Relaxed structures from a DFT study of CH2CNCH adsorbed on Ir(111)

They can include metastable forms and reference structures, such as a clean host or a free molecule. Learned potentials proposed many of the starting structures, and made any amorphous part.

A slab (C3H3Ir96N), relaxed in rev-vdW-DF2 with the first 64 atoms held:
103
Lattice="10.9144 0 0 -5.4572 9.4522 0 0 0 27.5" pbc="T T F"
Ir 1.364 0.788 6
Ir 4.093 0.788 6
Ir 6.822 0.788 6
Ir 9.55 0.788 6
Ir 0 3.151 6
Ir 2.729 3.151 6
Ir 5.457 3.151 6
Ir 8.186 3.151 6
Ir -1.364 5.514 6
Ir 1.364 5.514 6
Ir 4.093 5.514 6
Ir 6.822 5.514 6
Ir -2.729 7.877 6
Ir 0 7.877 6
Ir 2.729 7.877 6
Ir 5.457 7.877 6
Ir 0 0 8.228
Ir 2.729 0 8.228
Ir 5.457 0 8.228
Ir 8.186 0 8.228
Ir -1.364 2.363 8.228
Ir 1.364 2.363 8.228
Ir 4.093 2.363 8.228
Ir 6.822 2.363 8.228
Ir -2.729 4.726 8.228
Ir 0 4.726 8.228
Ir 2.729 4.726 8.228
Ir 5.457 4.726 8.228
Ir -4.093 7.089 8.228
Ir -1.364 7.089 8.228
Ir 1.364 7.089 8.228
Ir 4.093 7.089 8.228
Ir 0 1.575 10.456
Ir 2.729 1.575 10.456
Ir 5.457 1.575 10.456
Ir 8.186 1.575 10.456
Ir -1.364 3.938 10.456
Ir 1.364 3.938 10.456
Ir 4.093 3.938 10.456
Ir 6.822 3.938 10.456
Ir -2.729 6.301 10.456
Ir 0 6.301 10.456
Ir 2.729 6.301 10.456
Ir 5.457 6.301 10.456
Ir -4.093 8.665 10.456
Ir -1.364 8.665 10.456
Ir 1.364 8.665 10.456
Ir 4.093 8.665 10.456
Ir 1.364 0.788 12.684
Ir 4.093 0.788 12.684
Ir 6.822 0.788 12.684
Ir 9.55 0.788 12.684
Ir 0 3.151 12.684
Ir 2.729 3.151 12.684
Ir 5.457 3.151 12.684
Ir 8.186 3.151 12.684
Ir -1.364 5.514 12.684
Ir 1.364 5.514 12.684
Ir 4.093 5.514 12.684
Ir 6.822 5.514 12.684
Ir -2.729 7.877 12.684
Ir 0 7.877 12.684
Ir 2.729 7.877 12.684
Ir 5.457 7.877 12.684
Ir 5.463 -0.001 14.896
Ir 8.187 0 14.904
Ir 1.379 2.362 14.904
Ir 4.118 2.366 14.921
Ir 6.81 2.365 14.916
Ir 9.546 2.361 14.903
Ir 0.002 4.72 14.904
Ir 2.737 4.729 14.886
Ir 5.461 4.723 14.909
Ir 8.182 4.724 14.888
Ir -1.363 7.085 14.9
Ir 1.371 7.086 14.904
Ir 4.103 7.078 14.906
Ir 6.819 7.074 14.909
Ir -5.453 9.445 14.893
Ir -2.719 9.45 14.902
Ir 0.015 1.57 17.077
Ir 2.721 1.562 17.088
Ir 8.217 1.56 17.087
Ir -1.366 3.931 17.078
Ir 1.39 3.925 17.077
Ir 4.102 3.933 17.15
Ir 6.838 3.928 17.146
Ir -2.697 6.293 17.074
Ir 0.012 6.286 17.08
Ir 2.724 6.295 17.071
Ir -1.36 8.644 17.075
Ir 1.381 8.64 17.076
Ir -4.079 8.666 17.078
Ir 4.106 8.667 17.079
Ir 5.475 1.501 17.235
Ir 5.465 6.34 17.18
C 5.472 4.111 18.76
C 5.476 1.85 19.212
C 5.473 5.544 19.154
N 5.479 3.06 19.666
H 4.569 5.854 19.7
H 6.381 5.854 19.694
H 5.474 1.022 19.932

A slab (C3H3Ir96N), relaxed in rev-vdW-DF2 with the first 64 atoms held:
103
Lattice="10.9144 0 0 -5.4572 9.4522 0 0 0 27.5" pbc="T T F"
Ir 1.364 0.788 6
Ir 4.093 0.788 6
Ir 6.822 0.788 6
Ir 9.55 0.788 6
Ir 0 3.151 6
Ir 2.729 3.151 6
Ir 5.457 3.151 6
Ir 8.186 3.151 6
Ir -1.364 5.514 6
Ir 1.364 5.514 6
Ir 4.093 5.514 6
Ir 6.822 5.514 6
Ir -2.729 7.877 6
Ir 0 7.877 6
Ir 2.729 7.877 6
Ir 5.457 7.877 6
Ir 0 0 8.228
Ir 2.729 0 8.228
Ir 5.457 0 8.228
Ir 8.186 0 8.228
Ir -1.364 2.363 8.228
Ir 1.364 2.363 8.228
Ir 4.093 2.363 8.228
Ir 6.822 2.363 8.228
Ir -2.729 4.726 8.228
Ir 0 4.726 8.228
Ir 2.729 4.726 8.228
Ir 5.457 4.726 8.228
Ir -4.093 7.089 8.228
Ir -1.364 7.089 8.228
Ir 1.364 7.089 8.228
Ir 4.093 7.089 8.228
Ir 0 1.575 10.456
Ir 2.729 1.575 10.456
Ir 5.457 1.575 10.456
Ir 8.186 1.575 10.456
Ir -1.364 3.938 10.456
Ir 1.364 3.938 10.456
Ir 4.093 3.938 10.456
Ir 6.822 3.938 10.456
Ir -2.729 6.301 10.456
Ir 0 6.301 10.456
Ir 2.729 6.301 10.456
Ir 5.457 6.301 10.456
Ir -4.093 8.665 10.456
Ir -1.364 8.665 10.456
Ir 1.364 8.665 10.456
Ir 4.093 8.665 10.456
Ir 1.364 0.788 12.684
Ir 4.093 0.788 12.684
Ir 6.822 0.788 12.684
Ir 9.55 0.788 12.684
Ir 0 3.151 12.684
Ir 2.729 3.151 12.684
Ir 5.457 3.151 12.684
Ir 8.186 3.151 12.684
Ir -1.364 5.514 12.684
Ir 1.364 5.514 12.684
Ir 4.093 5.514 12.684
Ir 6.822 5.514 12.684
Ir -2.729 7.877 12.684
Ir 0 7.877 12.684
Ir 2.729 7.877 12.684
Ir 5.457 7.877 12.684
Ir 1.362 2.376 14.909
Ir 4.088 2.359 14.897
Ir 6.82 2.35 14.894
Ir 9.549 2.36 14.9
Ir -2.721 4.723 14.897
Ir 0.013 4.737 14.945
Ir 2.726 4.729 14.912
Ir 5.454 4.721 14.892
Ir -1.343 7.072 14.918
Ir 1.382 7.087 14.912
Ir 4.089 7.082 14.895
Ir 6.816 7.086 14.897
Ir -2.725 9.443 14.9
Ir 0.012 9.437 14.903
Ir 2.725 9.442 14.898
Ir 5.446 9.448 14.899
Ir -0.01 1.558 17.077
Ir 2.729 1.556 17.071
Ir 5.457 1.587 17.079
Ir 8.179 1.554 17.078
Ir -1.399 3.906 17.084
Ir 4.136 3.905 17.068
Ir 6.831 3.923 17.078
Ir -2.767 6.285 17.077
Ir 5.456 6.292 17.078
Ir 4.089 8.649 17.077
Ir -4.11 8.658 17.076
Ir -1.418 8.686 17.081
Ir 1.371 3.874 17.172
Ir -0.076 6.292 17.174
Ir 2.784 6.28 17.163
Ir 1.372 8.678 17.18
C 1.654 5.777 18.771
C 0.503 7.864 18.793
C 1.694 4.394 19.233
N 0.647 6.583 19.27
H -0.166 8.465 19.431
H 2.675 4.024 19.545
H 0.876 4.099 19.903

A slab (C3H3Ir96N), relaxed in rev-vdW-DF2 with the first 64 atoms held:
103
Lattice="10.9144 0 0 -5.4572 9.4522 0 0 0 27.5" pbc="T T F"
Ir 1.364 0.788 6
Ir 4.093 0.788 6
Ir 6.822 0.788 6
Ir 9.55 0.788 6
Ir 0 3.151 6
Ir 2.729 3.151 6
Ir 5.457 3.151 6
Ir 8.186 3.151 6
Ir -1.364 5.514 6
Ir 1.364 5.514 6
Ir 4.093 5.514 6
Ir 6.822 5.514 6
Ir -2.729 7.877 6
Ir 0 7.877 6
Ir 2.729 7.877 6
Ir 5.457 7.877 6
Ir 0 0 8.228
Ir 2.729 0 8.228
Ir 5.457 0 8.228
Ir 8.186 0 8.228
Ir -1.364 2.363 8.228
Ir 1.364 2.363 8.228
Ir 4.093 2.363 8.228
Ir 6.822 2.363 8.228
Ir -2.729 4.726 8.228
Ir 0 4.726 8.228
Ir 2.729 4.726 8.228
Ir 5.457 4.726 8.228
Ir -4.093 7.089 8.228
Ir -1.364 7.089 8.228
Ir 1.364 7.089 8.228
Ir 4.093 7.089 8.228
Ir 0 1.575 10.456
Ir 2.729 1.575 10.456
Ir 5.457 1.575 10.456
Ir 8.186 1.575 10.456
Ir -1.364 3.938 10.456
Ir 1.364 3.938 10.456
Ir 4.093 3.938 10.456
Ir 6.822 3.938 10.456
Ir -2.729 6.301 10.456
Ir 0 6.301 10.456
Ir 2.729 6.301 10.456
Ir 5.457 6.301 10.456
Ir -4.093 8.665 10.456
Ir -1.364 8.665 10.456
Ir 1.364 8.665 10.456
Ir 4.093 8.665 10.456
Ir 1.364 0.788 12.684
Ir 4.093 0.788 12.684
Ir 6.822 0.788 12.684
Ir 9.55 0.788 12.684
Ir 0 3.151 12.684
Ir 2.729 3.151 12.684
Ir 5.457 3.151 12.684
Ir 8.186 3.151 12.684
Ir -1.364 5.514 12.684
Ir 1.364 5.514 12.684
Ir 4.093 5.514 12.684
Ir 6.822 5.514 12.684
Ir -2.729 7.877 12.684
Ir 0 7.877 12.684
Ir 2.729 7.877 12.684
Ir 5.457 7.877 12.684
Ir 2.734 0.002 14.899
Ir -1.352 2.364 14.9
Ir 1.384 2.362 14.917
Ir 4.086 2.361 14.913
Ir 6.819 2.364 14.899
Ir -2.727 4.724 14.904
Ir 0.01 4.731 14.891
Ir 2.733 4.731 14.918
Ir 5.452 4.726 14.888
Ir -1.356 7.088 14.904
Ir 1.374 7.082 14.901
Ir 4.088 7.078 14.904
Ir 6.821 7.087 14.902
Ir -5.45 9.448 14.902
Ir -0.001 9.449 14.904
Ir 2.733 9.443 14.893
Ir -0.015 1.559 17.082
Ir 5.495 1.556 17.081
Ir 8.199 1.574 17.076
Ir -1.342 3.929 17.075
Ir 6.821 3.932 17.077
Ir -2.719 6.292 17.08
Ir 0.003 6.29 17.077
Ir 5.479 6.29 17.079
Ir -4.084 8.649 17.076
Ir -1.354 8.648 17.079
Ir 1.373 8.672 17.075
Ir 4.108 8.669 17.076
Ir 2.743 1.528 17.181
Ir 1.378 3.921 17.153
Ir 4.104 3.918 17.151
Ir 2.736 6.341 17.239
C 2.743 3.715 18.776
C 2.745 2.283 19.176
C 2.74 5.978 19.208
H 1.837 1.973 19.716
H 3.65 1.972 19.718
N 2.739 4.768 19.673
H 2.739 6.808 19.927
